Relaxed structures: P-6m2 LiPd(10-11) on P63/mmc Mg(0001)

4 cells of LiPd(10-11) on 6 of Mg(0001), with [1-210] along [1-100]; the film is strained by −1.2% and −1.4% in the plane and +1.4% along its normal. The learned potential PET-MAD placed the film on the substrate, for up to three pairs of terminations. DFT then relaxed up to 6 Å on each side of the interface, with the rest of the substrate held and the rest of the film rigid, and the same atoms of each slab alone.

The interface (24 Li, 30 Mg and 24 Pd atoms), relaxed in r2SCAN+rVV10:
78
Lattice="0 5.4417 0 -9.4253 0 0 0 0 38.4" pbc="T T F"
Mg -7.854 0.907 7.684
Mg -4.713 0.907 7.684
Mg -1.571 0.907 7.684
Mg -6.283 3.628 7.684
Mg -3.142 3.628 7.684
Mg 0 3.628 7.684
Mg -9.424 1.813 10.301
Mg -6.282 1.813 10.301
Mg -3.14 1.813 10.301
Mg -7.853 4.534 10.301
Mg -4.711 4.534 10.301
Mg -1.57 4.534 10.301
Mg -7.854 0.907 12.898
Mg -4.713 0.907 12.898
Mg -1.571 0.907 12.898
Mg -6.284 3.628 12.898
Mg -3.142 3.628 12.898
Mg 0 3.628 12.898
Mg -1.573 4.523 15.442
Mg -6.276 1.841 15.452
Mg -3.124 1.784 15.452
Mg -0.027 1.795 15.486
Mg -7.852 4.538 15.489
Mg -4.707 4.525 15.512
Mg -7.767 1.033 18.012
Mg -4.738 0.978 18.018
Mg -3.039 3.528 18.014
Mg -0.018 3.595 18.021
Mg -1.636 0.748 18.163
Mg -6.346 3.819 18.191
Pd -3.308 1.876 20.017
Pd -8.011 2.675 20.021
Pd -1.316 4.281 20.243
Pd -6.027 0.314 20.252
Li -3.78 4.762 20.267
Li -8.485 5.237 20.277
Li -0.836 1.689 20.537
Li -5.547 2.893 20.561
Li -2.525 0.354 22.189
Li -7.28 1.487 22.212
Li -2.57 3.088 22.203
Li -7.237 4.22 22.195
Pd -4.704 1.602 22.505
Pd -0.001 2.989 22.497
Pd -0.049 0.234 22.555
Pd -4.76 4.358 22.558
Li -6.083 0.243 24.314
Li -1.371 1.644 24.299
Li -6.082 2.944 24.302
Li -1.371 4.343 24.309
Pd -3.541 0.259 24.626
Pd -8.27 1.618 24.602
Pd -3.557 2.976 24.605
Pd -8.255 4.334 24.622
Li -0.181 0.254 26.411
Li -4.894 1.614 26.411
Li -0.181 2.974 26.411
Li -4.894 4.335 26.411
Pd -7.067 0.257 26.695
Pd -2.354 1.618 26.695
Pd -7.067 2.978 26.695
Pd -2.354 4.339 26.695
Li -3.65 0.255 28.517
Li -8.363 1.615 28.517
Li -3.65 2.975 28.517
Li -8.363 4.336 28.517
Pd -1.157 0.259 28.765
Pd -5.87 1.62 28.765
Pd -1.157 2.98 28.765
Pd -5.87 4.341 28.765
Li -7.124 0.258 30.767
Pd -4.619 0.26 30.757
Pd -9.331 1.62 30.757
Li -2.412 1.619 30.767
Li -7.124 2.979 30.767
Pd -4.619 2.98 30.757
Pd -9.331 4.341 30.757
Li -2.412 4.34 30.767

The strained slab of P-6m2 LiPd(10-11) alone (24 Li and 24 Pd atoms), relaxed in r2SCAN+rVV10:
48
Lattice="0 5.4417 0 -9.4253 0 0 0 0 24" pbc="T T F"
Li -3.786 1.593 6.548
Li -8.498 2.991 6.547
Li -8.497 0.271 6.553
Li -3.785 4.314 6.554
Pd -5.96 0.245 7.165
Pd -1.247 1.618 7.164
Pd -5.959 2.966 7.165
Pd -1.247 4.339 7.164
Li -2.589 0.25 8.816
Li -7.302 1.611 8.816
Li -2.589 2.971 8.816
Li -7.303 4.332 8.816
Pd -0.003 0.254 9.156
Pd -4.715 1.609 9.156
Pd -0.002 2.975 9.156
Pd -4.715 4.33 9.157
Li -6.057 0.251 10.905
Li -1.344 1.611 10.905
Li -6.057 2.972 10.905
Li -1.344 4.332 10.905
Pd -3.516 0.252 11.246
Pd -8.228 1.615 11.246
Pd -3.515 2.973 11.246
Pd -8.229 4.336 11.246
Li -0.136 0.252 13.023
Li -4.848 1.612 13.023
Li -0.136 2.973 13.023
Li -4.848 4.333 13.023
Pd -7.022 0.256 13.307
Pd -2.309 1.616 13.307
Pd -7.022 2.976 13.307
Pd -2.309 4.337 13.307
Li -3.605 0.253 15.129
Li -8.317 1.613 15.129
Li -3.605 2.974 15.129
Li -8.317 4.334 15.129
Pd -1.112 0.258 15.377
Pd -5.824 1.618 15.377
Pd -1.112 2.978 15.377
Pd -5.824 4.339 15.377
Li -7.079 0.257 17.379
Pd -4.573 0.258 17.369
Pd -9.286 1.618 17.369
Li -2.366 1.617 17.379
Li -7.079 2.977 17.379
Pd -4.573 2.979 17.369
Pd -9.286 4.339 17.369
Li -2.366 4.338 17.379
